Relaxed structures from a DFT study of interstitial H in amorphous In-Ga-Zn oxide (In:Ga:Zn = 2:1:2)

They can include metastable forms and reference structures, such as a clean host or a free molecule. Learned potentials proposed many of the starting structures, and made any amorphous part.

A periodic cell (Ga14HIn28O91Zn28, charge -1), relaxed in HSE06:
162
Lattice="12.7584 0 0 0 12.7584 0 0 0 12.7584" pbc="T T T"
O 3.72 1.809 0.127
O 3.131 8.374 0.105
Zn 4.403 10.134 0.133
Zn 11.203 2.883 0.202
Zn 4.57 6.938 0.232
In 0.523 5.651 0.299
O 9.078 0.47 0.443
In 8.305 5.374 0.504
Zn 10.234 10.598 0.532
Ga 0.653 11.83 0.548
In 5.798 2.652 0.653
O 10.827 8.597 0.674
O 9.536 3.769 1.046
In 7.346 9.212 1.111
O 6.09 11.062 1.051
O 11.702 11.749 1.293
Zn 12.631 8.939 1.418
O 1.63 2.777 1.503
O 8.203 7.179 1.503
O 0.921 7.215 1.673
O 1.894 12.611 1.682
O 11.343 1.935 1.971
O 4.161 6.497 1.986
O 6.993 1.744 2.098
In 9.023 1.858 2.079
O 4.515 3.387 2.09
O 12.343 4.826 2.062
O 3.658 10.141 2.07
In 2.765 8.132 2.224
O 9.084 10.029 2.174
In 3.22 1.66 2.297
Ga 11.358 0.199 2.595
Zn 0.145 3.041 2.626
Zn 10.45 4.438 2.646
In 9.877 8.059 2.57
O 0.987 9.993 2.714
Ga 2.325 11.221 2.757
Ga 4.808 5.031 2.86
O 6.366 8.923 2.947
O 6.669 5.142 3.007
In 5.391 10.838 3.046
O 4.411 0.115 3.248
Zn 12.527 6.562 3.245
Zn 7.071 7.029 3.325
O 11.735 8.486 3.357
O 9.704 0.265 3.468
Zn 8.688 11.302 3.474
O 10.51 6.076 3.562
Zn 6.158 1.029 3.666
O 9.31 3.206 3.823
O 12.515 12.432 3.947
O 6.936 11.94 4.019
O 8.687 7.771 4.312
O 2.949 8.098 4.263
In 12.294 10.261 4.271
O 3.146 2.058 4.418
Zn 7.529 4.054 4.38
O 3.945 5.013 4.489
O 12.522 2.655 4.552
O 2.487 11.483 4.555
O 0.701 6.204 4.921
H 6.007 6.966 4.901
O 6.314 2.503 5.013
Zn 6.104 8.555 5.032
O 10.28 10.692 4.966
Ga 3.269 0.322 5.06
Zn 2.726 6.378 5.062
O 4.924 10.124 5.087
Ga 0.161 0.939 5.206
Ga 9.696 6.391 5.213
Zn 0.368 4.367 5.468
In 2.906 9.686 5.528
Zn 9.827 12.488 5.54
In 10.4 2.907 5.567
In 4.358 3.344 5.581
Zn 9.293 9.141 5.635
O 8.302 5.302 5.739
O 0.692 9.519 5.877
In 6.332 11.413 6.038
Zn 12.711 7.58 6.11
O 10.693 7.683 6.143
O 7.447 9.607 6.075
O 4.699 0.07 6.239
O 1.658 0.649 6.168
O 11.289 4.653 6.164
O 11.323 0.856 6.271
O 8.088 12.702 6.423
Zn 7.331 1.878 6.549
O 1.899 3.868 6.569
O 8.982 2.683 7.013
O 2.509 6.761 6.993
O 5.662 4.34 7.085
In 7.081 5.911 7.357
Zn 1.818 2.095 7.462
O 3.867 2.392 7.576
O 5.688 7.533 7.624
O 3.009 9.735 7.65
Ga 2.029 5.191 7.836
Ga 4.719 0.771 7.93
O 8.541 7.459 7.89
Zn 11.478 4.799 8.044
In 0.843 9.858 7.97
Ga 11.747 0.414 8.092
O 12.6 8.028 8.113
In 7.119 9.055 8.117
Zn 10.597 7.824 8.153
O 6.021 11.027 8.19
O 6.5 1.182 8.309
In 3.732 7.732 8.356
Ga 4.736 3.772 8.548
O 8.794 10.352 8.528
O 12.367 11.488 8.49
In 8.116 12.272 8.468
O 0.317 1.592 8.568
Zn 9.519 2.533 8.82
O 0.53 5.055 8.842
O 10.089 0.525 8.902
O 3.472 4.999 8.979
O 3.675 0.096 9.245
O 10.536 6.067 9.161
O 11.09 3.452 9.392
O 7.526 5.487 9.411
In 4.146 10.829 9.373
Zn 0.316 6.824 9.604
Ga 8.805 6.833 9.771
O 4.648 8.916 9.845
O 2.308 7.282 9.945
O 1.431 10.058 9.952
O 5.449 3.279 10.121
O 10.18 8.36 10.149
O 7.495 8.323 10.219
In 6.848 1.758 10.339
In 0.032 2.684 10.352
In 9.091 10.047 10.518
O 7.918 12.448 10.544
O 8.732 2.433 10.571
In 12.638 11.266 10.613
Zn 10.631 4.817 10.732
Zn 6.363 4.893 10.786
Zn 3.15 5.707 10.761
Ga 5.842 8.041 10.89
O 1.992 2.41 10.968
In 9.835 0.619 11.176
O 5.048 6.359 11.177
In 3.046 0.473 11.323
O 10.687 11.315 11.265
O 3.943 11.331 11.445
In 1.683 8.662 11.471
O 11.573 1.564 11.624
O 9.411 6.096 11.618
O 0.048 7.165 11.556
O 1.058 12.595 11.679
Zn 10.866 7.619 11.794
O 12.165 4.26 11.907
O 6.12 1.091 12.101
O 2.41 4.957 12.372
O 8.372 10.356 12.4
Ga 2.4 3.13 12.614
O 6.668 4.368 12.618
O 5.784 8.552 12.643
O 0.532 10.08 12.602
In 7.305 12.258 12.685

A periodic cell (Ga14HIn28O91Zn28, charge -1), relaxed in r2SCAN:
162
Lattice="12.7584 0 0 0 12.7584 0 0 0 12.7584" pbc="T T T"
O 3.702 1.832 0.147
O 3.128 8.368 0.106
Zn 11.213 2.891 0.225
Zn 4.548 6.909 0.233
Zn 4.392 10.149 0.165
In 0.515 5.658 0.311
O 9.102 0.46 0.471
In 8.288 5.389 0.543
Zn 10.225 10.63 0.532
Ga 0.638 11.878 0.538
In 5.772 2.677 0.673
O 10.825 8.608 0.66
O 9.536 3.773 1.052
In 7.339 9.24 1.123
O 6.07 11.081 1.057
O 11.701 11.756 1.308
Zn 12.611 8.964 1.419
O 1.597 2.824 1.486
O 8.185 7.213 1.524
O 0.896 7.233 1.674
O 1.87 12.639 1.694
O 11.35 1.943 1.99
O 4.167 6.501 2.002
O 6.981 1.73 2.098
In 9.02 1.86 2.097
O 4.497 3.403 2.124
O 12.327 4.84 2.085
O 3.641 10.147 2.076
In 2.751 8.135 2.23
O 9.102 10.056 2.182
In 3.182 1.677 2.3
Ga 11.363 0.208 2.621
In 9.868 8.073 2.58
Zn 0.139 3.057 2.654
Zn 10.438 4.45 2.658
O 0.976 9.98 2.712
Ga 2.299 11.23 2.752
Ga 4.821 5.038 2.894
O 6.697 5.161 2.971
O 6.363 8.953 2.967
In 5.374 10.864 3.058
O 4.398 0.131 3.24
Zn 12.518 6.562 3.258
Zn 7.049 7.058 3.344
O 11.73 8.485 3.373
O 9.709 0.275 3.501
Zn 8.693 11.313 3.493
O 10.492 6.092 3.573
Zn 6.141 1.043 3.685
O 9.308 3.216 3.828
O 6.944 11.953 4.017
O 12.519 12.427 3.972
Zn 7.519 4.05 4.349
O 8.666 7.805 4.348
O 2.955 8.064 4.271
In 12.265 10.266 4.292
O 3.04 2.062 4.405
O 3.985 4.999 4.54
O 12.523 2.647 4.57
O 2.467 11.478 4.551
H 5.971 6.978 4.839
O 0.708 6.168 4.919
O 6.301 2.538 4.98
O 10.237 10.701 5.017
Ga 3.241 0.328 5.055
Zn 2.733 6.344 5.065
Zn 6.058 8.547 5.063
O 4.906 10.131 5.103
Ga 0.167 0.937 5.244
Ga 9.685 6.415 5.227
Zn 0.41 4.325 5.495
In 2.884 9.672 5.516
In 10.394 2.918 5.589
In 4.302 3.278 5.633
Zn 9.781 12.518 5.571
O 8.312 5.281 5.715
Zn 9.232 9.163 5.682
O 0.677 9.486 5.877
In 6.311 11.459 6.032
O 4.734 0.201 6.139
Zn 12.722 7.536 6.119
O 1.653 0.597 6.211
O 11.328 4.659 6.186
O 10.695 7.696 6.167
O 7.368 9.601 6.17
O 11.312 0.857 6.295
O 8.056 0.003 6.44
Zn 7.263 2.003 6.586
O 1.945 3.783 6.591
O 8.962 2.735 7.042
O 2.478 6.725 6.99
O 5.713 4.209 7.135
In 7.113 5.793 7.373
O 5.692 7.415 7.522
Zn 1.91 1.969 7.578
O 3.897 2.278 7.642
O 3.002 9.675 7.64
Ga 2.056 5.131 7.835
O 8.542 7.406 7.911
Ga 4.824 0.547 7.981
In 0.836 9.827 7.972
Ga 11.727 0.398 8.111
Zn 11.505 4.786 8.062
O 12.626 7.982 8.131
Zn 10.612 7.787 8.167
In 7.052 8.926 8.18
O 5.764 11.503 8.168
In 3.775 7.671 8.329
O 6.526 1.344 8.363
O 12.32 11.439 8.497
In 8.001 12.359 8.5
O 0.333 1.529 8.609
Ga 4.736 3.665 8.594
O 8.53 10.378 8.596
Zn 9.508 2.538 8.833
O 10.067 0.525 8.919
O 0.572 5.011 8.884
O 3.529 5.01 8.956
O 3.523 0.106 9.237
O 10.559 6.042 9.195
O 11.104 3.431 9.39
O 7.558 5.405 9.433
In 3.9 10.798 9.412
Zn 0.351 6.789 9.615
O 4.964 9.007 9.603
Ga 8.821 6.778 9.797
O 2.377 7.332 9.947
O 1.569 10.134 9.933
O 10.238 8.391 10.113
O 5.386 3.31 10.238
O 7.556 8.226 10.297
In 6.887 1.867 10.404
In 0.056 2.694 10.358
In 9.096 10.043 10.525
O 8.798 2.518 10.631
In 12.666 11.292 10.611
O 7.918 12.532 10.588
Zn 3.149 5.693 10.738
Zn 10.584 4.748 10.759
Zn 6.333 4.938 10.801
O 2.032 2.472 10.944
Ga 5.859 8.078 10.916
In 9.855 0.635 11.195
O 5.027 6.41 11.157
In 3.07 0.515 11.313
O 10.694 11.32 11.272
O 0.067 7.179 11.537
In 1.672 8.681 11.481
O 3.904 11.312 11.477
O 9.43 6.095 11.639
O 11.605 1.566 11.659
O 1.065 12.646 11.677
Zn 10.877 7.625 11.778
O 12.164 4.266 11.916
O 6.084 1.112 12.113
O 2.434 5.004 12.376
O 8.363 10.376 12.405
Ga 2.401 3.17 12.611
O 6.63 4.413 12.636
O 0.512 10.116 12.57
O 5.753 8.576 12.66
In 7.294 12.293 12.705

A periodic cell (Ga14HIn28O91Zn28, charge -1), relaxed in HSE06:
162
Lattice="12.7584 0 0 0 12.7584 0 0 0 12.7584" pbc="T T T"
O 3.709 1.816 0.131
O 3.119 8.38 0.116
Zn 11.202 2.893 0.23
Zn 4.557 6.945 0.244
Zn 4.39 10.162 0.166
In 0.524 5.654 0.314
O 9.08 0.47 0.473
In 8.315 5.394 0.514
Zn 10.225 10.612 0.53
Ga 0.628 11.862 0.536
In 5.8 2.693 0.684
O 10.826 8.601 0.664
O 9.536 3.786 1.064
In 7.334 9.238 1.117
O 6.079 11.085 1.056
O 11.692 11.759 1.302
Zn 12.616 8.951 1.423
O 1.615 2.797 1.496
O 8.19 7.204 1.509
O 0.905 7.225 1.678
O 1.87 12.62 1.676
O 11.342 1.941 1.992
O 4.161 6.51 2.006
O 6.994 1.801 2.141
In 9.023 1.869 2.1
O 4.481 3.421 2.078
O 12.338 4.838 2.089
O 3.641 10.145 2.083
In 2.753 8.133 2.235
O 9.087 10.044 2.173
In 3.207 1.671 2.288
Ga 11.354 0.206 2.614
Zn 0.147 3.048 2.646
In 9.863 8.074 2.573
Zn 10.447 4.45 2.671
O 0.966 9.992 2.716
Ga 2.297 11.228 2.748
Ga 4.8 5.036 2.892
O 6.665 5.159 3.001
O 6.357 8.956 2.951
In 5.373 10.868 3.051
O 4.409 0.132 3.217
Zn 12.518 6.56 3.265
Zn 7.038 7.053 3.324
O 11.718 8.49 3.369
O 9.701 0.275 3.489
Zn 8.689 11.317 3.476
O 10.481 6.102 3.572
Zn 6.146 1.043 3.692
O 9.321 3.217 3.84
O 6.937 11.944 4.02
O 12.5 12.423 3.968
O 8.656 7.816 4.329
O 2.932 8.085 4.273
In 12.261 10.266 4.284
O 3.095 2.064 4.396
Zn 7.518 4.049 4.357
O 3.961 4.987 4.532
O 2.481 11.489 4.541
O 12.528 2.641 4.565
O 0.705 6.178 4.933
H 5.964 6.988 4.859
O 6.308 2.533 5.007
Zn 6.071 8.569 5.041
O 10.238 10.701 5
Ga 3.25 0.337 5.051
Zn 2.737 6.36 5.074
O 4.902 10.14 5.094
Ga 0.157 0.933 5.232
Ga 9.656 6.433 5.213
Zn 0.418 4.324 5.503
In 2.882 9.692 5.51
In 10.403 2.922 5.589
In 4.322 3.288 5.634
Zn 9.787 12.512 5.57
O 8.301 5.298 5.727
Zn 9.23 9.17 5.666
O 0.673 9.512 5.874
In 6.305 11.452 6.034
O 4.734 0.183 6.139
Zn 12.7 7.558 6.107
O 1.653 0.616 6.183
O 11.347 4.627 6.2
O 10.675 7.696 6.162
O 7.367 9.608 6.177
O 11.317 0.849 6.294
O 8.057 12.734 6.45
Zn 7.29 1.967 6.59
O 1.946 3.789 6.603
O 8.985 2.71 7.035
O 2.531 6.717 7.006
O 5.681 4.243 7.139
In 7.1 5.799 7.384
Zn 1.903 1.976 7.56
O 3.909 2.27 7.627
O 5.697 7.422 7.575
O 2.991 9.696 7.636
Ga 2.073 5.135 7.841
O 8.542 7.399 7.912
Ga 4.827 0.547 7.975
In 0.833 9.84 7.964
Ga 11.729 0.392 8.11
Zn 11.525 4.784 8.073
O 12.623 8.006 8.117
Zn 10.612 7.779 8.168
In 7.076 8.912 8.173
O 5.756 11.502 8.163
In 3.772 7.711 8.333
O 6.531 1.326 8.369
O 12.329 11.441 8.5
In 8 12.35 8.506
O 0.33 1.523 8.61
Ga 4.731 3.653 8.592
O 8.512 10.378 8.616
Zn 9.534 2.53 8.835
O 10.07 0.51 8.919
O 0.575 5.061 8.859
O 3.502 4.953 8.993
O 10.549 6.041 9.186
O 3.544 0.11 9.251
O 11.126 3.429 9.404
O 7.551 5.414 9.432
In 3.928 10.818 9.413
Zn 0.385 6.824 9.601
O 4.933 9.017 9.625
Ga 8.819 6.772 9.794
O 1.528 10.105 9.935
O 2.395 7.34 9.953
O 10.225 8.391 10.115
O 5.413 3.301 10.22
O 7.546 8.223 10.286
In 6.882 1.85 10.405
In 0.036 2.641 10.379
In 9.088 10.033 10.529
O 8.787 2.481 10.613
In 12.649 11.266 10.61
O 7.907 12.518 10.587
Zn 3.156 5.697 10.748
Zn 10.642 4.782 10.753
Zn 6.328 4.934 10.802
Ga 5.853 8.079 10.906
O 1.997 2.444 10.974
In 9.836 0.623 11.195
O 5.031 6.414 11.172
In 3.033 0.503 11.317
O 10.684 11.311 11.259
O 0.081 7.177 11.54
In 1.676 8.682 11.486
O 3.881 11.316 11.473
O 9.443 6.099 11.63
O 11.571 1.559 11.668
O 1.037 12.621 11.667
Zn 10.889 7.634 11.771
O 12.172 4.261 11.933
O 6.133 1.136 12.145
O 2.419 4.985 12.377
O 8.359 10.368 12.4
Ga 2.408 3.156 12.622
O 6.661 4.415 12.636
O 5.756 8.591 12.646
O 0.508 10.105 12.572
In 7.299 12.283 12.696
